Relaxed crystal structures

Pb3GeO5 (P21), relaxed in PBE:
{"group": "P2_1", "cell": {"a": 5.444, "b": 10.741, "c": 5.676, "beta": 93.62}, "sites": [["Pb", "2a", -0.0007, 0, 0.015], ["Pb", "2a", 0.0228, 0.7283, 0.4949], ["Pb", "2a", 0.4722, 0.2444, 0.0641], ["Ge", "2a", 0.4663, 0.008, 0.5604], ["O", "2a", 0.1319, 0.6908, 0.888], ["O", "2a", 0.2128, 0.5433, 0.3926], ["O", "2a", 0.3223, 0.069, 0.8126], ["O", "2a", 0.3214, 0.0887, 0.3122], ["O", "2a", 0.4226, 0.845, 0.5381]]}

GeO2 (P3121), relaxed in PBE:
{"group": "P3_121", "cell": {"a": 5.094, "c": 5.768}, "sites": [["Ge", "3a", 0.4558, 0, "1/3"], ["O", "6c", 0.3975, 0.2981, 0.2419]]}

PbCO3 (Pnma), relaxed in PBE:
{"group": "Pmcn", "cell": {"a": 5.233, "b": 8.563, "c": 6.307}, "sites": [["Pb", "4c", 0.25, 0.4173, 0.7514], ["C", "4c", 0.25, 0.7624, 0.9149], ["O", "4c", 0.25, 0.914, 0.9072], ["O", "8d", 0.4647, 0.6866, 0.9124]]}

HfGeO4 (I41/a), relaxed in PBE:
{"group": "I4_1/a", "origin": 2, "cell": {"a": 4.9, "c": 10.639}, "sites": [["Ge", "4a", 0, 0.25, 0.125], ["Hf", "4b", 0, 0.25, 0.625], ["O", "16f", 0.1741, -0.0191, 0.2068]]}

Mg2GeO4 (Fd-3m), relaxed in PBE:
{"group": "Fd-3m", "origin": 2, "cell": {"a": 8.35}, "sites": [["Ge", "8a", 0.125, 0.125, 0.125], ["Mg", "16d", 0.5, 0.5, 0.5], ["O", "32e", 0.2499, 0.2499, 0.2499]]}

GeSi2O6 (C2), relaxed in PBE:
{"group": "C2", "cell": {"a": 8.808, "b": 5.004, "c": 5.574, "beta": 89.32}, "sites": [["Ge", "2a", 0, 0.468, 0], ["Si", "4c", 0.2325, 0.7627, 0.337], ["O", "4c", 0.1428, 0.2595, 0.8828], ["O", "4c", 0.0682, 0.6704, 0.2325], ["O", "4c", 0.2131, 0.0603, 0.4511]]}

PbSO4 (I41/a), relaxed in PBE:
{"group": "I4_1/a", "origin": 2, "cell": {"a": 5.101, "c": 12.788}, "sites": [["S", "4a", 0, 0.25, 0.125], ["Pb", "4b", 0, 0.25, 0.625], ["O", "16f", 0.0932, 0.0258, 0.1912]]}

PbS2O7 (C2/c), relaxed in PBE:
{"group": "C2/c", "cell": {"a": 7.677, "b": 13.038, "c": 7.068, "beta": 87.48}, "sites": [["Pb", "4e", 0, 0.8936, 0.25], ["S", "8f", 0.8136, 0.1639, 0.25], ["O", "4e", 0, 0.23, 0.25], ["O", "8f", 0.6869, 0.2416, 0.3111], ["O", "8f", 0.8338, 0.0803, 0.3879], ["O", "8f", 0.7969, 0.1276, 0.056]]}

PbS2O7 (C2/c), relaxed in PBE:
{"group": "C2/c", "cell": {"a": 7.296, "b": 9.955, "c": 11.146, "beta": 109.3}, "sites": [["Pb", "4a", 0, 0, 0], ["S", "8f", 0.2114, 0.2055, 0.2846], ["O", "4e", 0, 0.2869, 0.25], ["O", "8f", 0.3476, 0.3131, 0.342], ["O", "8f", 0.2055, 0.0954, 0.3707], ["O", "8f", 0.224, 0.1605, 0.1623]]}

PbS2O7 (C2/c), relaxed in PBE:
{"group": "C2/c", "cell": {"a": 10.433, "b": 5.82, "c": 14.558, "beta": 119.34}, "sites": [["Pb", "4a", 0, 0, 0], ["S", "8f", 0.082, 0.47, 0.3659], ["O", "4e", 0, 0.6023, 0.25], ["O", "8f", 0.0851, 0.6549, 0.4348], ["O", "8f", 0.9886, 0.274, 0.3574], ["O", "8f", 0.2276, 0.4031, 0.383]]}

GeSi2O6 (I-42m), relaxed in PBE:
{"group": "I-42m", "cell": {"a": 8.881, "c": 8.92}, "sites": [["Ge", "4d", 0, 0.5, 0.25], ["Si", "8g", 0.2453, 0, 0.5], ["O", "8i", 0.1405, 0.1405, 0.4457], ["O", "16j", 0.1521, 0.4404, 0.1398]]}

GeO2 (I-43m), relaxed in PBE:
{"group": "I-43m", "cell": {"a": 9.067}, "sites": [["Ge", "12d", 0.25, 0.5, 0], ["O", "24g", 0.1418, 0.1418, 0.421]]}
